Relaxed surfaces of Tl2VF4 (I4/mmm)

Miller indices refer to the conventional cell with roughly a = 4.2 Å, c = 14.2 Å. A slab's termination, or an adsorbate's site, needn't be the most stable one. Unless it was free, the lattice is the bulk crystal's, which may come from another functional.

A (001) slab (16 F, 8 Tl and 4 V atoms), relaxed in r2SCAN+U:
28
Lattice="5.865 0 0 0 5.8654 0 0 0 25.7174" pbc="T T F"
Tl 0 0 7.291
F 2.932 0 7.332
F 0 2.933 7.332
Tl 2.932 2.933 7.291
V 2.932 0 9.381
F 1.466 1.466 9.36
F 4.399 1.466 9.36
V 0 2.933 9.381
F 1.466 4.399 9.36
F 4.399 4.399 9.36
Tl 0 0 11.473
F 2.932 0 11.474
F 0 2.933 11.474
Tl 2.932 2.933 11.473
F 0 0 14.243
Tl 2.932 0 14.245
Tl 0 2.933 14.245
F 2.932 2.933 14.243
V 0 0 16.336
V 2.932 2.933 16.336
F 1.466 1.466 16.358
F 4.399 1.466 16.358
F 1.466 4.399 16.358
F 4.399 4.399 16.358
F 0 0 18.385
Tl 2.932 0 18.426
Tl 0 2.933 18.426
F 2.932 2.933 18.385

A (101) slab (24 F, 12 Tl and 6 V atoms), relaxed in r2SCAN+U with the first 16 atoms held:
42
Lattice="7.5623 0 0 2.2743 7.9768 0 0 0 26.4855" pbc="T T F"
Tl 4.496 3.031 11.255
Tl 5.633 7.02 11.255
F 5.857 0.487 11.852
F 6.994 4.475 11.852
Tl 0.792 1.931 12.449
Tl 1.93 5.919 12.449
F 3.371 1.196 13.247
F 4.508 5.184 13.247
V 5.288 0.649 13.84
F 5.857 2.643 13.84
V 6.425 4.637 13.84
F 6.994 6.632 13.84
F 7.205 0.102 14.433
F 8.343 4.091 14.433
Tl 3.358 3.356 15.23
Tl 4.496 7.344 15.23
Tl 6.888 6.668 7.456
F 8.265 4.446 7.907
F 9.214 7.844 7.899
Tl 1.569 1.697 8.439
Tl 2.923 5.652 8.485
F 4.383 0.566 9.308
F 5.756 5.179 9.309
F 6.878 2.359 9.747
V 6.382 0.333 9.832
V 7.559 4.33 9.841
F 8.309 6.265 9.993
F 3.09 7.952 10.332
F 1.887 3.581 10.353
F 4.599 0.805 15.799
F 5.71 4.879 15.783
Tl 7.392 2.28 16.484
Tl 8.464 6.113 16.539
F 2.335 1.228 17.545
F 3.547 5.778 17.557
F 4.799 2.945 17.732
V 4.365 0.91 17.798
V 5.437 4.934 17.79
F 7.322 4.297 18.072
F 6.094 6.896 18.057
F 6.335 0.435 18.19
Tl 3.342 7.73 19.11

A (101) slab (48 F, 24 Tl and 12 V atoms), relaxed in r2SCAN+U:
84
Lattice="7.5623 0 0 -3.0137 15.9535 0 0 0 26.4855" pbc="T T F"
F 1.632 3.864 7.3
F -2.472 15.79 7.293
Tl 2.457 1.464 7.534
Tl 3.827 5.104 7.826
Tl 5.22 9.237 7.815
Tl -1.355 13.55 7.843
F 6.408 4.539 8.94
F 2.334 10.104 8.908
F 5.4 0.623 8.961
F -0.215 8.66 9.012
F 1.07 12.715 9.032
F 3.776 7.622 9.102
V 7.371 0.02 9.199
V 0.878 4.074 9.191
V 1.788 8.144 9.211
F 4.94 11.317 9.162
V 2.997 12.032 9.212
F 3.783 13.939 9.218
F 0.515 2.004 9.263
F 1.328 6.136 9.257
F 2.9 3.692 9.695
F -1.258 15.292 9.674
Tl 5.464 2.657 10.521
Tl -1.065 6.545 10.616
Tl 1.333 14.872 10.579
Tl 0.102 10.843 10.697
F 6.924 0.182 11.24
F 0.39 4.188 11.227
F 1.621 8.374 11.215
F 2.735 11.964 11.221
Tl 1.82 1.648 11.801
Tl 2.949 5.571 11.798
Tl 4.16 9.573 11.875
Tl -2.287 13.661 11.864
F 4.448 0.924 12.934
F 5.572 4.978 12.911
F -0.86 8.811 12.914
F 0.302 12.773 12.933
F 0.57 6.316 13.125
V 6.425 0.325 13.243
V -0.03 4.338 13.244
V 1.137 8.301 13.243
V 2.304 12.265 13.241
F 2.869 14.266 13.192
F 6.967 2.337 13.294
F 1.705 10.286 13.361
F 1.973 3.829 13.552
F 3.135 7.791 13.572
F 4.264 11.624 13.575
F -2.174 15.678 13.551
Tl 4.561 2.942 14.621
Tl 5.677 7.03 14.611
Tl -0.675 11.032 14.688
Tl 0.454 14.955 14.684
F 5.926 0.467 15.245
F -0.46 4.638 15.265
F 0.653 8.228 15.271
F 1.884 12.414 15.259
Tl 2.172 5.759 15.789
Tl 0.941 1.731 15.907
Tl 3.339 10.057 15.869
Tl 4.373 13.945 15.964
F 3.532 1.31 16.811
F -0.626 12.91 16.79
F 0.947 10.467 17.228
F 1.759 14.599 17.222
V 5.479 0.629 17.287
F 6.053 2.663 17.267
V -0.723 4.571 17.274
F 4.897 5.285 17.323
V 0.486 8.459 17.275
V 1.396 12.529 17.295
F -1.502 8.981 17.383
F 7.45 0.026 17.525
F 1.204 3.887 17.454
F 2.489 7.942 17.474
F 3.429 12.064 17.545
F -0.059 6.498 17.577
Tl 3.629 3.052 18.643
Tl 4.617 7.366 18.671
Tl -1.553 11.499 18.659
Tl -0.183 15.139 18.951
F 4.747 0.812 19.192
F 0.642 12.738 19.185

A (211) slab (48 F, 24 Tl and 12 V atoms), relaxed in r2SCAN+U with the first 30 atoms held:
84
Lattice="7.5623 0 0 -0.7394 17.2462 0 0 0 25.5916" pbc="T T F"
F 6.994 0.225 10.957
F 2.843 8.848 10.957
Tl 3.067 3.773 11.233
Tl 6.478 12.396 11.233
F 5.645 2.753 11.602
F 1.494 11.376 11.602
V 0 1.995 11.876
F 1.706 6.306 11.876
V 3.411 10.618 11.876
F 5.117 14.929 11.876
F 1.917 1.236 12.151
F 5.329 9.859 12.151
Tl 4.496 0.216 12.52
Tl 0.345 8.839 12.52
F 0.569 3.764 12.796
F 3.98 12.388 12.796
Tl 4.204 7.313 13.072
Tl 0.053 15.936 13.072
F 6.782 6.293 13.441
F 2.631 14.916 13.441
F 6.994 1.223 13.715
V 1.137 5.534 13.715
F 2.843 9.846 13.715
V 4.549 14.157 13.715
F 3.055 4.776 13.989
F 6.466 13.399 13.989
Tl 5.633 3.756 14.358
Tl 1.482 12.379 14.358
F 1.706 7.304 14.634
F 5.117 15.927 14.634
F 0.288 1.974 7.461
Tl 4.036 5.289 7.583
Tl -0.091 14.081 7.601
F 6.334 4.272 8.249
F 2.289 12.812 8.237
F 2.788 3.293 8.341
V 0.767 3.744 8.285
F 2.718 8.221 8.316
F 6.294 16.594 8.277
F 6.168 11.961 8.447
V 4.222 12.497 8.523
Tl 5.592 1.543 8.563
F 4.874 14.301 8.681
F 1.345 5.576 8.95
Tl 1.2 10.253 8.93
Tl 1.679 0.483 8.952
Tl 5.07 8.702 9.323
F 4.036 6.283 9.943
F 3.881 11.127 9.877
V 2.12 7.163 9.984
F -0.12 14.729 10.013
V 5.602 15.757 9.998
F 0.643 2.803 10.081
F 0.236 8.044 10.078
F 3.698 16.553 10.089
Tl 6.655 5.317 10.731
Tl 2.481 14.232 10.796
Tl 2.068 1.92 14.795
Tl 5.456 10.835 14.86
F 4.313 8.108 15.513
F 3.906 13.349 15.51
F 0.111 16.846 15.503
V 6.509 0.395 15.594
F 4.668 1.423 15.578
V 2.429 8.989 15.607
F 0.512 9.869 15.649
F 0.668 5.025 15.715
Tl 7.041 7.45 16.269
F 3.204 10.576 16.642
Tl 2.87 15.669 16.64
Tl 3.348 5.9 16.662
F 7.237 1.851 16.911
Tl 6.519 14.609 17.028
V 0.327 3.655 17.069
F 5.942 4.191 17.145
F 1.831 7.931 17.275
F 5.777 11.88 17.343
V 3.782 12.408 17.306
F 1.76 12.859 17.251
F 5.077 16.804 17.314
F 2.259 3.341 17.354
Tl 4.639 2.071 17.991
Tl 0.513 10.863 18.009
F 4.261 14.178 18.13

A (314) slab (40 F, 20 Tl and 10 V atoms), relaxed in r2SCAN+U with the first 22 atoms held:
70
Lattice="7.5623 0 0 2.2743 12.9166 0 0 0 27.0722" pbc="T T F"
V 6.425 12.186 11.695
Tl 2.221 2.273 12.185
F 3.371 8.729 12.19
F 4.719 3.83 12.309
F 5.857 10.289 12.309
Tl 7.218 5.388 12.432
F 8.343 11.849 12.428
V 5.288 8.391 12.922
F 2.233 4.934 13.417
Tl 3.358 11.395 13.413
F 3.582 0.036 13.536
F 4.719 6.494 13.536
Tl 6.08 1.593 13.66
F 7.205 8.054 13.655
V 4.151 4.597 14.15
F 1.096 1.139 14.645
Tl 2.221 7.6 14.64
F 3.582 2.699 14.764
F 4.719 9.157 14.764
F 6.068 4.259 14.882
Tl 7.218 10.715 14.887
V 3.014 0.802 15.377
F 7.135 5.98 7.515
Tl 1.983 7.129 7.497
F 8.185 12.408 7.754
F 1.918 9.558 8.251
Tl 3.826 1.078 8.36
V 7.852 10.589 8.352
Tl 7.99 3.886 8.514
F 6.855 8.841 8.587
F 5.936 2.315 8.67
F 4.382 7.244 8.803
V 6.413 6.892 9.191
Tl 4.366 9.673 9.745
F 3.382 3.321 9.801
F 8.418 6.671 9.832
F 6.762 11.382 9.788
F 6.008 4.976 9.938
Tl 7.268 0.232 10.017
V 5.317 3.089 10.474
Tl 3.352 5.911 10.866
F 4.762 1.123 10.952
F 5.911 7.688 11.077
F 4.471 12.565 11.123
F 7.244 2.722 11.172
Tl 8.317 9.07 11.319
Tl 1.087 3.772 15.756
F 3.485 5.404 15.971
F 4.92 0.445 16.068
Tl 6.167 6.958 16.118
F 2.222 10.017 16.083
F 4.662 11.836 16.086
V 4.247 9.853 16.667
F 2.298 1.708 17.096
F 6.265 9.556 17.124
F 3.746 7.888 17.221
Tl 5.214 2.855 17.406
Tl 2.395 12.812 17.367
F 1.293 6.499 17.705
V 3.293 5.984 17.91
F 5.277 5.602 18.283
Tl 8.87 9.197 18.261
F 3.56 10.665 18.42
F 7.813 3.216 18.501
Tl 5.787 12.173 18.866
V 2.139 2.477 18.97
F 2.7 4.446 19.092
F 1.483 0.599 19.373
F 3.988 1.78 19.375
Tl 7.455 5.389 19.557

A (100) slab (40 F, 20 Tl and 10 V atoms), relaxed in r2SCAN+U:
70
Lattice="8.2946 0 0 0 13.9411 0 0 0 22.8546" pbc="T T F"
V 0.001 0 7.343
F 2.074 0 7.287
V 4.148 0 7.343
F 6.221 0 7.287
F 2.078 6.971 7.283
F 6.226 6.971 7.283
F 0 2.066 7.424
F 4.147 2.066 7.424
Tl 0.003 4.91 7.399
Tl 4.15 4.91 7.399
Tl 0.003 9.031 7.399
Tl 4.15 9.031 7.399
F 0 11.875 7.424
F 4.147 11.875 7.424
Tl 2.077 2.048 9.263
Tl 6.224 2.048 9.263
F 2.077 4.891 9.273
F 6.224 4.891 9.273
F 0.003 6.971 9.308
V 2.076 6.971 9.335
F 4.15 6.971 9.308
V 6.224 6.971 9.335
F 2.077 9.05 9.273
F 6.224 9.05 9.273
Tl 2.077 11.893 9.263
Tl 6.224 11.893 9.263
F 0.001 0 9.363
F 4.148 0 9.363
V 0.001 0 11.427
F 2.074 0 11.427
V 4.148 0 11.427
F 6.222 0 11.427
F 0.001 2.093 11.427
F 4.148 2.093 11.427
Tl 0.001 4.77 11.427
Tl 4.148 4.77 11.427
F 2.074 6.971 11.427
F 6.222 6.971 11.427
Tl 0.001 9.171 11.427
Tl 4.148 9.171 11.427
F 0.001 11.848 11.427
F 4.148 11.848 11.427
F 0.001 0 13.491
F 4.148 0 13.491
V 2.072 6.971 13.52
F 4.146 6.971 13.546
V 6.22 6.971 13.52
F 8.293 6.971 13.546
Tl 2.072 2.048 13.592
Tl 6.219 2.048 13.592
F 2.072 4.891 13.581
F 6.219 4.891 13.581
F 2.072 9.05 13.581
F 6.219 9.05 13.581
Tl 2.072 11.893 13.592
Tl 6.219 11.893 13.592
F 0.002 2.066 15.431
F 4.149 2.066 15.431
F 0.002 11.875 15.431
F 4.149 11.875 15.431
V 0.001 0 15.512
V 4.148 0 15.512
Tl 4.146 4.91 15.456
Tl 8.293 4.91 15.456
Tl 4.146 9.031 15.456
Tl 8.293 9.031 15.456
F 2.075 0 15.568
F 6.222 0 15.568
F 2.07 6.971 15.571
F 6.218 6.971 15.571
